Relaxed structures from a DFT study of Zr substituting for Al at the Σ9 (221)[1-10] symmetric tilt grain boundary in CsCl-type NiAl

They can include metastable forms and reference structures, such as a clean host or a free molecule. Learned potentials proposed many of the starting structures, and made any amorphous part.

A periodic cell (Al83Ni84Zr), relaxed in r2SCAN with the first 21 atoms held:
168
Lattice="6.075 6.075 0 -6.075 6.075 0 0 0 27.7289" pbc="T T T"
Al -4.05 4.291 0.31
Al 0 4.291 0.31
Al 4.05 4.291 0.31
Ni 0 2.107 1.282
Ni -4.05 6.519 1.345
Ni 0 6.519 1.345
Ni 4.05 6.519 1.345
Ni -2.025 8.182 1.282
Ni 2.025 8.182 1.282
Ni -2.025 4.365 26.165
Ni 2.025 4.366 26.165
Ni 0 10.44 26.165
Ni -4.05 5.968 26.339
Ni 0 5.968 26.339
Ni 4.05 5.968 26.339
Al -2.025 2.268 27.45
Al 2.025 2.268 27.45
Al 0 8.343 27.45
Al 0 0.327 27.491
Al -2.025 6.402 27.491
Al 2.025 6.402 27.491
Al -2.026 5.59 2.279
Al 2.025 5.589 2.279
Al 0 11.665 2.279
Al -2.027 2.744 2.737
Al 2.023 2.744 2.736
Ni -4.053 4.209 2.733
Ni -0.003 4.21 2.733
Ni 4.048 4.21 2.733
Al -0.001 8.819 2.736
Ni -0.003 1.601 3.654
Ni -2.026 7.675 3.654
Ni 2.023 7.672 3.655
Al -4.051 6.272 3.995
Al -0.002 6.271 3.997
Al 4.049 6.271 3.998
Ni -2.029 4.822 4.526
Ni 2.023 4.823 4.525
Ni -0.001 10.897 4.526
Al -0.002 3.536 5.03
Al -2.026 9.611 5.03
Al 2.023 9.608 5.029
Ni -2.027 2.18 5.426
Ni 2.023 2.182 5.421
Ni -0.002 8.254 5.427
Al -0.002 0.821 5.942
Al -2.027 6.896 5.942
Al 2.023 6.893 5.945
Ni -4.052 5.56 6.394
Ni -0.004 5.561 6.399
Ni 4.051 5.561 6.399
Al -2.029 4.204 6.901
Al 2.022 4.208 6.897
Al -0.002 10.279 6.901
Ni -0.004 2.855 7.387
Ni -2.027 8.93 7.387
Ni 2.022 8.923 7.382
Al -4.053 7.596 7.816
Al -0.003 7.593 7.827
Al 4.047 7.593 7.827
Ni -0.001 0.164 8.341
Ni -2.03 6.238 8.342
Ni 2.022 6.237 8.352
Al -4.053 4.882 8.767
Al -0.005 4.89 8.77
Al 4.048 4.89 8.77
Ni -2.027 3.574 9.29
Ni 2.022 3.574 9.275
Ni -0.004 9.649 9.29
Al -0.005 2.157 9.761
Al -2.028 8.232 9.761
Al 2.021 8.233 9.761
Ni -4.054 6.872 10.115
Ni -0.002 6.875 10.142
Ni 4.044 6.876 10.142
Al -2.03 5.623 10.861
Al 2.021 5.616 10.871
Al -0.003 11.698 10.861
Ni -4.053 4.154 11.073
Ni 0.002 4.158 11.068
Ni 4.042 4.158 11.068
Al -2.03 2.845 11.622
Al 2.021 2.826 11.607
Al -0.004 8.919 11.622
Ni -0.016 1.764 12.279
Ni -2.019 7.839 12.279
Ni 2.02 7.829 12.283
Ni -4.054 6.251 12.433
Ni -0.004 6.228 12.459
Ni 4.045 6.229 12.459
Al 0.019 3.853 13.543
Al -2.053 9.929 13.543
Al 2.02 9.949 13.524
Al -2.03 5.819 13.602
Al 2.021 5.802 13.616
Al -0.004 11.894 13.603
Al -4.055 7.926 14.15
Al 0.037 7.913 14.166
Al 4.002 7.913 14.166
Ni -1.964 4.029 15.126
Ni -4.054 5.696 15.098
Ni -0.07 10.104 15.127
Ni 2.02 4.017 15.155
Ni -0.014 5.669 15.166
Ni 4.055 5.669 15.166
Al 0.035 0.443 16.155
Al -2.068 6.518 16.155
Al 2.021 6.461 16.171
Zr 2.022 9.382 16.534
Al 0.007 3.343 16.599
Ni -0.085 7.896 16.59
Ni 4.129 7.896 16.59
Ni -4.053 7.963 16.601
Al -2.039 9.419 16.599
Ni -1.959 4.511 17.574
Ni 2.022 4.452 17.57
Ni -0.071 10.585 17.575
Al -4.054 5.913 17.903
Al 0.013 5.887 17.906
Al 4.03 5.887 17.906
Ni -0.002 1.251 18.412
Ni -2.03 7.326 18.412
Ni 2.022 7.295 18.409
Al -2.036 2.541 18.905
Al 2.021 2.525 18.925
Al 0.005 8.616 18.905
Ni 0.007 3.896 19.339
Ni -2.038 9.971 19.338
Ni 2.022 9.993 19.294
Al -2.028 5.262 19.852
Al 2.022 5.261 19.855
Al -0.003 11.337 19.852
Ni -4.053 6.596 20.304
Ni -0.008 6.601 20.308
Ni 4.052 6.602 20.308
Al -0.004 1.88 20.793
Al -2.027 7.955 20.793
Al 2.022 7.963 20.783
Ni -2.022 3.228 21.278
Ni 2.022 3.236 21.274
Ni -0.009 9.303 21.277
Al -4.053 4.565 21.718
Al -0.004 4.572 21.728
Al 4.048 4.572 21.727
Ni -2.028 5.934 22.246
Ni 2.022 5.936 22.248
Ni -0.005 12.01 22.246
Al -4.053 7.283 22.67
Al -0.003 7.284 22.673
Al 4.048 7.285 22.674
Ni 0.001 2.527 23.183
Ni -2.031 8.602 23.183
Ni 2.023 8.599 23.179
Al -2.027 3.941 23.651
Al 2.023 3.943 23.655
Al -0.002 10.016 23.651
Ni -4.053 5.295 24.028
Ni -0.002 5.295 24.038
Ni 4.047 5.295 24.038
Al -0.001 0.488 24.753
Al -2.028 6.563 24.752
Al 2.023 6.566 24.752
Ni -4.053 8.033 24.968
Ni -0.003 8.034 24.971
Ni 4.048 8.034 24.972
Al -0.001 3.262 25.521
Al -2.026 9.337 25.521
Al 2.024 9.341 25.518

A periodic cell (Al83Ni84Zr), relaxed in r2SCAN with the first 21 atoms held:
168
Lattice="6.075 6.075 0 -6.075 6.075 0 0 0 27.7289" pbc="T T T"
Al -4.05 4.291 0.31
Al 0 4.291 0.31
Al 4.05 4.291 0.31
Ni 0 2.107 1.282
Ni -4.05 6.519 1.345
Ni 0 6.519 1.345
Ni 4.05 6.519 1.345
Ni -2.025 8.182 1.282
Ni 2.025 8.182 1.282
Ni -2.025 4.365 26.165
Ni 2.025 4.366 26.165
Ni 0 10.44 26.165
Ni -4.05 5.968 26.339
Ni 0 5.968 26.339
Ni 4.05 5.968 26.339
Al -2.025 2.268 27.45
Al 2.025 2.268 27.45
Al 0 8.343 27.45
Al 0 0.327 27.491
Al -2.025 6.402 27.491
Al 2.025 6.402 27.491
Al -2.025 5.592 2.282
Al 2.025 5.592 2.282
Al 0 11.671 2.284
Al -2.026 2.744 2.738
Al 2.024 2.744 2.738
Ni -4.052 4.212 2.735
Ni -0.002 4.209 2.737
Ni 4.048 4.212 2.735
Al -0.001 8.821 2.736
Ni -0.001 1.605 3.666
Ni -2.025 7.677 3.658
Ni 2.022 7.677 3.657
Al -4.05 6.275 4.003
Al -0.001 6.272 4
Al 4.049 6.275 4.002
Ni -2.026 4.827 4.529
Ni 2.023 4.827 4.53
Ni -0.002 10.906 4.533
Al -0.001 3.54 5.038
Al -2.026 9.615 5.031
Al 2.024 9.616 5.03
Ni -2.027 2.185 5.436
Ni 2.024 2.185 5.436
Ni -0.001 8.257 5.421
Al -2.027 6.897 5.946
Al 2.024 6.897 5.946
Al -0.001 0.825 5.955
Ni -4.049 5.563 6.409
Ni -0.001 5.563 6.408
Ni 4.046 5.563 6.409
Al -2.025 4.208 6.907
Al 2.021 4.208 6.908
Al -0.002 10.28 6.906
Ni -0.003 2.861 7.404
Ni -2.038 8.926 7.375
Ni 2.033 8.926 7.374
Al -4.054 7.596 7.842
Al -0.003 7.603 7.824
Al 4.049 7.596 7.842
Ni -0.003 0.164 8.352
Ni -2.033 6.239 8.351
Ni 2.027 6.24 8.35
Al -4.054 4.883 8.782
Al -0.003 4.9 8.787
Al 4.048 4.883 8.783
Ni -2.007 3.584 9.293
Ni 2.002 3.583 9.293
Ni -0.004 9.642 9.3
Al -0.003 2.156 9.774
Al -2.036 8.241 9.768
Al 2.029 8.241 9.767
Ni -0.003 6.915 10.136
Ni -4.037 6.877 10.165
Ni 4.031 6.878 10.164
Al -0.003 11.735 10.822
Al -1.986 5.644 10.878
Al 1.979 5.644 10.877
Ni -3.948 4.158 11.081
Ni -0.003 4.156 11.108
Ni 3.943 4.158 11.081
Al -1.98 2.835 11.632
Al 1.973 2.836 11.632
Zr -0.003 9.038 11.871
Ni -0.004 1.703 12.328
Ni -2.164 7.757 12.32
Ni 2.156 7.757 12.32
Ni -4.089 6.114 12.481
Ni 4.081 6.115 12.48
Ni -0.004 6.253 12.482
Al -0.004 3.805 13.598
Al -2.024 5.735 13.639
Al 2.017 5.734 13.639
Al -0.004 11.758 13.625
Al -2.13 9.847 13.668
Al 2.122 9.847 13.668
Al -4.114 7.83 14.171
Al 4.106 7.83 14.171
Al -0.003 7.762 14.317
Ni -0.004 9.979 15.103
Ni -2.011 3.949 15.168
Ni 2.004 3.948 15.169
Ni -4.048 5.617 15.24
Ni 4.041 5.617 15.241
Ni -0.004 5.576 15.276
Al -0.003 0.477 16.148
Al -2.028 6.549 16.176
Al 2.022 6.55 16.176
Al -0.003 3.31 16.648
Ni -4.051 7.929 16.612
Ni 4.047 7.929 16.613
Al -2.029 9.396 16.633
Al 2.024 9.396 16.633
Ni -0.002 7.921 16.67
Ni -2.024 4.472 17.542
Ni 2.02 4.472 17.542
Ni -0.002 10.543 17.497
Al -4.054 5.878 17.886
Al -0.003 5.867 17.911
Al 4.048 5.878 17.887
Ni -0.003 1.249 18.408
Ni -2.026 7.33 18.422
Ni 2.021 7.33 18.422
Al -2.026 2.541 18.915
Al 2.021 2.54 18.914
Al -0.002 8.631 18.935
Ni -0.001 3.892 19.333
Ni -2.03 9.977 19.312
Ni 2.027 9.977 19.312
Al -2.026 5.261 19.836
Al 2.022 5.261 19.835
Al -0.002 11.332 19.818
Ni -4.051 6.598 20.286
Ni -0.002 6.603 20.303
Ni 4.047 6.598 20.287
Al -0.002 1.875 20.791
Al -2.028 7.959 20.794
Al 2.024 7.959 20.794
Ni -2.024 3.234 21.276
Ni 2.019 3.233 21.275
Ni -0.002 9.315 21.283
Al -4.051 4.573 21.714
Al -0.002 4.572 21.721
Al 4.046 4.572 21.714
Ni -2.027 5.932 22.238
Ni 2.021 5.932 22.238
Ni -0.003 12.002 22.232
Al -4.053 7.28 22.665
Al -0.002 7.284 22.671
Al 4.049 7.28 22.665
Ni -0.002 2.522 23.179
Ni -2.029 8.601 23.179
Ni 2.025 8.601 23.179
Al -2.025 3.942 23.65
Al 2.022 3.942 23.65
Al -0.002 10.018 23.653
Ni -4.051 5.294 24.032
Ni -0.002 5.295 24.035
Ni 4.047 5.294 24.032
Al -0.001 0.487 24.748
Al -2.027 6.564 24.749
Al 2.024 6.563 24.749
Ni -4.053 8.033 24.967
Ni -0.002 8.034 24.97
Ni 4.048 8.033 24.967
Al 0 3.262 25.518
Al -2.026 9.339 25.518
Al 2.025 9.338 25.518

A periodic cell (Al83Ni84Zr), relaxed in r2SCAN with the first 21 atoms held:
168
Lattice="6.075 6.075 0 -6.075 6.075 0 0 0 27.7289" pbc="T T T"
Al -4.05 4.291 0.31
Al 0 4.291 0.31
Al 4.05 4.291 0.31
Ni 0 2.107 1.282
Ni -4.05 6.519 1.345
Ni 0 6.519 1.345
Ni 4.05 6.519 1.345
Ni -2.025 8.182 1.282
Ni 2.025 8.182 1.282
Ni -2.025 4.365 26.165
Ni 2.025 4.366 26.165
Ni 0 10.44 26.165
Ni -4.05 5.968 26.339
Ni 0 5.968 26.339
Ni 4.05 5.968 26.339
Al -2.025 2.268 27.45
Al 2.025 2.268 27.45
Al 0 8.343 27.45
Al 0 0.327 27.491
Al -2.025 6.402 27.491
Al 2.025 6.402 27.491
Al -2.025 5.567 2.275
Al 2.025 5.568 2.273
Al 0 11.642 2.275
Al -2.023 2.725 2.744
Al 2.024 2.723 2.746
Ni -4.052 4.193 2.732
Ni 0 4.192 2.733
Ni 4.046 4.192 2.733
Al -0.003 8.8 2.744
Ni 2.024 7.646 3.646
Ni 0.001 1.565 3.652
Ni -2.028 7.64 3.652
Al -4.051 6.239 4.003
Al 0 6.243 3.996
Al 4.049 6.243 3.997
Ni -2.023 4.787 4.523
Ni 2.023 4.786 4.519
Ni -0.006 10.861 4.522
Al 0.001 3.495 5.027
Al -2.029 9.569 5.028
Al 2.024 9.576 5.024
Ni -2.025 2.144 5.426
Ni 2.023 2.134 5.441
Ni -0.003 8.218 5.427
Al -0.002 0.773 5.947
Al -2.027 6.848 5.947
Al 2.024 6.856 5.932
Ni -4.052 5.512 6.408
Ni 0.003 5.517 6.392
Ni 4.044 5.516 6.392
Al -2.023 4.158 6.899
Al 2.022 4.154 6.891
Al -0.007 10.232 6.899
Ni 0.006 2.795 7.388
Ni -2.039 8.87 7.388
Ni 2.021 8.883 7.372
Al -4.054 7.53 7.843
Al -0.009 7.542 7.821
Al 4.051 7.542 7.821
Ni 2.022 6.179 8.32
Ni -0.003 0.1 8.361
Ni -2.03 6.175 8.361
Al -4.054 4.828 8.781
Al -0.002 4.825 8.761
Al 4.044 4.825 8.761
Ni -2.017 3.517 9.281
Ni 2.021 3.513 9.273
Ni -0.016 9.591 9.281
Al 2.021 8.179 9.72
Al -0.003 2.089 9.773
Al -2.031 8.164 9.773
Ni 0.004 6.797 10.124
Ni 4.038 6.798 10.123
Ni -4.055 6.806 10.173
Al 2.021 5.528 10.849
Al -2.03 5.546 10.902
Al -0.005 11.621 10.902
Ni -4.054 4.067 11.095
Ni 0.005 4.1 11.066
Ni 4.038 4.099 11.067
Al -1.996 2.743 11.61
Al 2.02 2.795 11.609
Al -0.039 8.818 11.609
Ni 2.02 7.696 12.126
Ni 0.05 1.703 12.321
Ni -2.084 7.778 12.321
Ni -4.055 6.123 12.493
Ni -0.007 6.194 12.459
Ni 4.048 6.195 12.458
Al 0.026 3.854 13.552
Al -2.031 5.75 13.648
Al 2.021 5.834 13.645
Al -2.061 9.93 13.552
Al -0.003 11.826 13.648
Zr 2.02 9.675 13.721
Al -1.748 1.764 14.183
Al -0.288 7.839 14.182
Al -4.055 7.875 14.178
Ni -1.969 3.97 15.179
Ni 2.021 4.016 15.151
Ni 0.006 5.652 15.221
Ni 4.035 5.651 15.222
Ni -0.066 10.044 15.179
Ni -4.055 5.673 15.293
Al -0.008 0.541 16.164
Al -2.026 6.615 16.164
Al 2.021 6.618 16.151
Ni -4.053 7.998 16.624
Ni 0.016 7.983 16.591
Ni 4.029 7.983 16.591
Al 0.016 3.368 16.66
Al -2.048 9.442 16.66
Al 2.022 9.452 16.764
Ni -2.022 4.548 17.53
Ni 2.022 4.523 17.546
Ni -0.008 10.623 17.528
Al 0.001 5.932 17.88
Al 4.042 5.932 17.88
Al -4.054 5.951 17.907
Ni -0.01 1.306 18.414
Ni -2.023 7.38 18.414
Ni 2.021 7.363 18.409
Al -2.033 2.595 18.901
Al 2.021 2.587 18.926
Al 0.001 8.67 18.901
Ni -0.002 3.947 19.318
Ni -2.028 10.021 19.317
Ni 2.022 10.031 19.325
Al -2.026 5.309 19.832
Al 2.022 5.302 19.837
Al -0.005 11.383 19.831
Ni -4.053 6.64 20.31
Ni -0.003 6.644 20.28
Ni 4.048 6.644 20.28
Al -0.005 1.921 20.788
Al -2.026 7.996 20.789
Al 2.022 7.996 20.785
Ni -2.027 3.274 21.265
Ni 2.022 3.268 21.284
Ni -0.004 9.348 21.265
Al -4.053 4.604 21.719
Al -0.003 4.61 21.714
Al 4.047 4.61 21.713
Ni -2.03 5.963 22.238
Ni 2.022 5.965 22.237
Ni -0.002 12.039 22.237
Al -4.052 7.312 22.671
Al -0.003 7.314 22.658
Al 4.048 7.315 22.658
Ni -0.001 2.554 23.174
Ni -2.028 8.629 23.174
Ni 2.022 8.624 23.177
Al -2.026 3.964 23.648
Al -0.002 10.039 23.648
Al 2.023 3.969 23.653
Ni -4.053 5.317 24.03
Ni -0.005 5.325 24.026
Ni 4.05 5.326 24.025
Al 0 0.505 24.752
Al -2.028 6.581 24.751
Al 2.023 6.58 24.751
Ni -4.052 8.047 24.968
Ni -0.005 8.045 24.964
Ni 4.05 8.044 24.964
Al -0.001 3.282 25.511
Al -2.026 9.358 25.511
Al 2.024 9.353 25.513

A periodic cell (Al83Ni84Zr), relaxed in r2SCAN with the first 21 atoms held:
168
Lattice="6.075 6.075 0 -6.075 6.075 0 0 0 27.7289" pbc="T T T"
Al -4.05 4.291 0.31
Al 0 4.291 0.31
Al 4.05 4.291 0.31
Ni 0 2.107 1.282
Ni -4.05 6.519 1.345
Ni 0 6.519 1.345
Ni 4.05 6.519 1.345
Ni -2.025 8.182 1.282
Ni 2.025 8.182 1.282
Ni -2.025 4.365 26.165
Ni 2.025 4.366 26.165
Ni 0 10.44 26.165
Ni -4.05 5.968 26.339
Ni 0 5.968 26.339
Ni 4.05 5.968 26.339
Al -2.025 2.268 27.45
Al 2.025 2.268 27.45
Al 0 8.343 27.45
Al 0 0.327 27.491
Al -2.025 6.402 27.491
Al 2.025 6.402 27.491
Al -2.024 5.584 2.277
Al 2.024 5.583 2.277
Al 0 11.661 2.275
Al -2.027 2.74 2.737
Al 2.025 2.74 2.737
Ni -4.053 4.206 2.731
Ni -0.002 4.206 2.734
Ni 4.049 4.206 2.73
Al -0.001 8.814 2.735
Ni -0.001 1.594 3.654
Ni -2.024 7.665 3.652
Ni 2.022 7.664 3.652
Al -4.05 6.266 3.992
Al -0.001 6.262 4.001
Al 4.049 6.266 3.992
Ni -2.026 4.813 4.524
Ni 2.023 4.814 4.525
Ni -0.002 10.888 4.517
Al -0.001 3.526 5.032
Al -2.027 9.6 5.022
Al 2.025 9.6 5.022
Ni -2.028 2.17 5.424
Ni 2.026 2.17 5.424
Ni -0.001 8.247 5.422
Al -0.001 0.81 5.94
Al -2.023 6.882 5.942
Al 2.021 6.882 5.942
Ni -4.048 5.549 6.383
Ni -0.001 5.546 6.412
Ni 4.047 5.549 6.382
Al -2.026 4.192 6.899
Al 2.023 4.192 6.899
Al -0.002 10.272 6.885
Ni -0.002 2.838 7.39
Ni -2.028 8.913 7.373
Ni 2.024 8.913 7.372
Al -4.049 7.575 7.819
Al -0.002 7.582 7.828
Al 4.045 7.575 7.819
Ni -0.002 0.147 8.339
Ni -2.02 6.221 8.348
Ni 2.017 6.221 8.347
Al -4.047 4.875 8.757
Al -0.002 4.875 8.785
Al 4.043 4.875 8.758
Ni -2.026 3.549 9.281
Ni 2.022 3.55 9.281
Ni -0.002 9.656 9.253
Al -2.025 8.221 9.746
Al 2.019 8.221 9.746
Al -0.002 2.115 9.754
Ni -4.03 6.855 10.135
Ni 4.025 6.856 10.135
Ni -0.003 6.87 10.162
Al -2.018 5.593 10.869
Al 2.013 5.593 10.869
Al -0.003 11.688 10.858
Ni -4.028 4.147 11.055
Ni -0.002 4.08 11.055
Ni 4.024 4.147 11.056
Al -0.003 8.957 11.532
Al -2.022 2.806 11.621
Al 2.017 2.806 11.62
Ni -0.003 1.73 12.286
Ni -2.003 7.816 12.288
Ni 1.997 7.816 12.288
Ni -0.003 6.104 12.437
Ni -4.059 6.221 12.451
Ni 4.053 6.221 12.452
Al -2.072 9.967 13.533
Al 2.066 9.967 13.534
Al -0.003 3.796 13.579
Al -2.039 5.766 13.631
Al 2.034 5.765 13.631
Al -0.003 11.866 13.622
Al -3.958 7.881 14.18
Zr -0.003 7.943 14.173
Al 3.952 7.881 14.18
Ni -2.015 3.979 15.156
Ni 2.01 3.98 15.156
Ni -4.057 5.656 15.207
Ni 4.051 5.655 15.208
Ni -0.003 10.164 15.228
Ni -0.003 5.584 15.265
Al -0.002 0.507 16.174
Al -2.032 6.57 16.164
Al 2.027 6.57 16.164
Ni -4.057 7.956 16.621
Ni 4.055 7.956 16.621
Al -2.027 9.415 16.601
Al 2.024 9.415 16.6
Al -0.002 3.328 16.652
Ni -0.001 7.95 16.713
Ni -2.035 4.491 17.537
Ni 2.032 4.491 17.537
Ni -0.001 10.545 17.587
Al -4.058 5.889 17.881
Al -0.003 5.867 17.905
Al 4.053 5.889 17.881
Ni -0.003 1.273 18.424
Ni -2.026 7.324 18.433
Ni 2.021 7.324 18.433
Al -2.03 2.554 18.918
Al 2.026 2.553 18.918
Al -0.003 8.627 18.983
Ni -0.001 3.902 19.334
Ni -2.028 9.981 19.314
Ni 2.025 9.98 19.313
Al -2.031 5.264 19.838
Al 2.027 5.264 19.838
Al -0.002 11.348 19.848
Ni -4.051 6.61 20.29
Ni -0.002 6.591 20.303
Ni 4.047 6.61 20.29
Al -0.002 1.887 20.799
Al -2.027 7.963 20.803
Al 2.022 7.963 20.803
Ni -2.031 3.24 21.277
Ni 2.026 3.239 21.278
Ni -0.003 9.321 21.31
Al -4.052 4.579 21.719
Al -0.003 4.572 21.725
Al 4.046 4.579 21.72
Ni -2.028 5.934 22.24
Ni 2.021 5.934 22.24
Ni -0.004 12.014 22.245
Al -4.051 7.286 22.669
Al -0.003 7.282 22.675
Al 4.045 7.286 22.669
Ni -0.003 2.525 23.183
Ni -2.027 8.604 23.186
Ni 2.021 8.604 23.186
Al -2.028 3.943 23.652
Al 2.023 3.943 23.652
Al -0.002 10.024 23.663
Ni -4.05 5.298 24.035
Ni -0.003 5.291 24.038
Ni 4.044 5.299 24.035
Al -0.002 0.491 24.752
Al -2.025 6.565 24.751
Al 2.021 6.565 24.751
Ni -4.051 8.034 24.97
Ni -0.003 8.036 24.973
Ni 4.046 8.034 24.969
Al -0.001 3.262 25.521
Al -2.027 9.34 25.521
Al 2.025 9.339 25.522

A periodic cell (Al83Ni84Zr), relaxed in r2SCAN with the first 21 atoms held:
168
Lattice="6.075 6.075 0 -6.075 6.075 0 0 0 27.7289" pbc="T T T"
Al -4.05 4.291 0.31
Al 0 4.291 0.31
Al 4.05 4.291 0.31
Ni 0 2.107 1.282
Ni -4.05 6.519 1.345
Ni 0 6.519 1.345
Ni 4.05 6.519 1.345
Ni -2.025 8.182 1.282
Ni 2.025 8.182 1.282
Ni -2.025 4.365 26.165
Ni 2.025 4.366 26.165
Ni 0 10.44 26.165
Ni -4.05 5.968 26.339
Ni 0 5.968 26.339
Ni 4.05 5.968 26.339
Al -2.025 2.268 27.45
Al 2.025 2.268 27.45
Al 0 8.343 27.45
Al 0 0.327 27.491
Al -2.025 6.402 27.491
Al 2.025 6.402 27.491
Al -2.026 5.573 2.274
Al 2.025 5.573 2.274
Al 0 11.647 2.274
Al -2.026 2.729 2.737
Al 2.024 2.728 2.738
Ni -4.051 4.197 2.73
Ni -0.002 4.197 2.73
Ni 4.046 4.197 2.73
Al -0.001 8.807 2.737
Ni -0.002 1.573 3.648
Ni -2.024 7.652 3.648
Ni 2.022 7.652 3.648
Al -4.049 6.249 3.994
Al -0.001 6.25 3.992
Al 4.047 6.248 3.995
Ni -2.023 4.797 4.521
Ni 2.019 4.797 4.52
Ni -0.002 10.869 4.522
Al -0.001 3.504 5.019
Al -2.027 9.585 5.022
Al 2.025 9.585 5.021
Ni -2.031 2.153 5.417
Ni 2.028 2.153 5.417
Ni -0.001 8.229 5.418
Al -0.001 0.786 5.926
Al -2.025 6.858 5.934
Al 2.023 6.858 5.934
Ni -4.045 5.522 6.393
Ni -0.001 5.516 6.391
Ni 4.044 5.523 6.394
Al -2.03 4.165 6.898
Al 2.027 4.166 6.898
Al -0.002 10.253 6.906
Ni -0.002 2.809 7.366
Ni -2.026 8.886 7.367
Ni 2.021 8.886 7.366
Al -0.002 7.536 7.802
Al -4.047 7.559 7.81
Al 4.043 7.559 7.811
Ni -0.002 0.161 8.333
Ni -2.021 6.187 8.337
Ni 2.017 6.187 8.338
Al -4.051 4.844 8.776
Al -0.002 4.818 8.758
Al 4.046 4.844 8.777
Ni -2.032 3.534 9.295
Ni 2.029 3.533 9.295
Ni -0.003 9.547 9.27
Al 1.995 8.185 9.749
Al -0.003 2.163 9.763
Al -2 8.185 9.75
Ni -0.003 6.77 10.108
Ni -4 6.889 10.118
Ni 3.995 6.891 10.12
Al -2.042 5.581 10.896
Al 2.038 5.581 10.896
Zr -0.002 11.63 10.921
Ni -3.996 4.052 11.105
Ni -0.001 4.147 11.1
Ni 3.993 4.051 11.105
Al -1.994 2.779 11.642
Al 1.989 2.777 11.641
Al -0.003 8.751 11.612
Ni -2.058 7.804 12.344
Ni 2.054 7.805 12.341
Ni -0.003 1.773 12.414
Ni -4.038 6.214 12.498
Ni -0.002 6.229 12.463
Ni 4.034 6.213 12.499
Al -0.002 3.862 13.616
Al -1.987 9.939 13.577
Al 1.982 9.94 13.577
Al -2.012 5.783 13.66
Al 2.007 5.783 13.659
Al -0.002 11.918 13.746
Al -4.034 7.914 14.203
Al -0.003 7.9 14.194
Al 4.031 7.914 14.203
Ni -2.039 4.016 15.183
Ni 2.035 4.017 15.183
Ni -0.002 5.671 15.235
Ni -0.002 10.074 15.189
Ni -4.051 5.67 15.253
Ni 4.047 5.67 15.252
Al -0.002 0.533 16.209
Al -2.026 6.601 16.177
Al 2.022 6.601 16.177
Al -0.001 3.377 16.629
Ni -4.047 7.985 16.635
Ni 0 7.971 16.626
Ni 4.046 7.985 16.635
Al -2.022 9.445 16.637
Al 2.02 9.445 16.637
Ni -2.026 4.516 17.553
Ni 2.026 4.515 17.553
Ni 0 10.588 17.559
Al -4.05 5.918 17.9
Al -0.001 5.917 17.897
Al 4.047 5.918 17.9
Ni -0.001 1.303 18.435
Ni -2.026 7.366 18.426
Ni 2.023 7.366 18.426
Al -2.03 2.583 18.931
Al 2.027 2.583 18.932
Al -0.001 8.652 18.926
Ni 0 3.936 19.322
Ni -2.022 10.01 19.329
Ni 2.022 10.01 19.329
Al -2.027 5.295 19.843
Al 2.025 5.295 19.843
Al -0.001 11.372 19.844
Ni -4.052 6.632 20.298
Ni 0 6.629 20.295
Ni 4.05 6.632 20.298
Al -0.002 1.914 20.803
Al -2.026 7.985 20.799
Al 2.023 7.985 20.799
Ni -2.029 3.264 21.287
Ni 2.025 3.264 21.287
Ni -0.002 9.337 21.283
Al -4.053 4.599 21.722
Al -0.002 4.597 21.721
Al 4.049 4.599 21.723
Ni -2.028 5.953 22.244
Ni 2.022 5.954 22.244
Ni -0.003 12.03 22.245
Al -4.051 7.303 22.671
Al -0.002 7.302 22.669
Al 4.048 7.303 22.67
Ni -0.002 2.545 23.184
Ni -2.026 8.619 23.182
Ni 2.022 8.618 23.183
Al -2.027 3.959 23.657
Al 2.024 3.959 23.657
Al -0.001 10.034 23.655
Ni -4.052 5.313 24.034
Ni -0.002 5.312 24.033
Ni 4.049 5.313 24.034
Al -0.001 0.501 24.753
Al -2.026 6.575 24.753
Al 2.023 6.575 24.753
Ni -4.053 8.042 24.97
Ni -0.002 8.042 24.969
Ni 4.047 8.042 24.97
Al 0 3.274 25.519
Al -2.026 9.348 25.519
Al 2.024 9.348 25.518
